Relaxed point defects in ZrOsSi (Pnma)

Each is one defect in a periodic cell, named by the atoms that it adds and removes. Nearby atoms may have rearranged, and its site needn't be the most stable one. Unless it was free, the lattice is the bulk crystal's, which may come from another functional.

One interstitial He atom (HeOs16Si16Zr16), relaxed in r2SCAN with the lattice free:
49
Lattice="6.4967 0 7.3978 6.4889 0 -7.3911 -6.4928 8.1465 -0.0034" pbc="T T T"
Si 4.604 3.061 -6.513
Zr 6.508 1.077 -5.965
Zr 3.3 5.095 -5.072
Si 1.375 7.128 -4.606
Os -1.027 7.128 -4.16
Os 5.456 3.054 -4.128
Os 7.55 1.016 -3.241
Os 1.058 5.094 -3.245
Si 5.145 1.014 -2.807
Si -1.348 5.096 -2.811
Si 5.12 5.09 -2.798
Zr 3.202 3.034 -2.294
Zr -3.274 7.128 -2.327
Zr 3.209 7.128 -2.299
Zr -0.045 3.04 -1.373
Zr 6.448 3.07 -1.37
Zr -0.036 7.128 -1.378
Si 8.374 1.026 -0.882
Si 1.881 5.084 -0.886
Si 1.892 1.002 -0.847
Os 4.316 1.022 -0.442
Os 10.778 1.01 -0.419
Os -2.177 5.088 -0.446
Os 4.285 5.1 -0.423
Os 2.133 7.128 0.443
Os 2.206 3.059 0.458
Os 8.698 3.051 0.462
Os -4.131 7.128 0.474
He 6.477 7.128 0.48
Si 4.608 3.049 0.881
Si -1.81 7.128 0.908
Si 4.439 7.128 0.966
Zr 6.552 1.04 1.387
Zr 6.512 5.033 1.429
Zr 0.059 5.07 1.384
Zr 3.303 1.015 2.322
Zr 9.771 1.069 2.35
Zr 3.278 5.041 2.346
Si 1.376 3.046 2.842
Si 7.869 3.064 2.845
Si 1.357 7.128 2.816
Os 5.46 3.056 3.267
Os -1.036 7.128 3.275
Os 1.054 5.094 4.147
Os 7.546 1.016 4.15
Si 5.123 1.02 4.597
Zr 3.205 3.076 5.1
Zr -0.019 7.128 5.971
Si 1.896 5.108 6.548
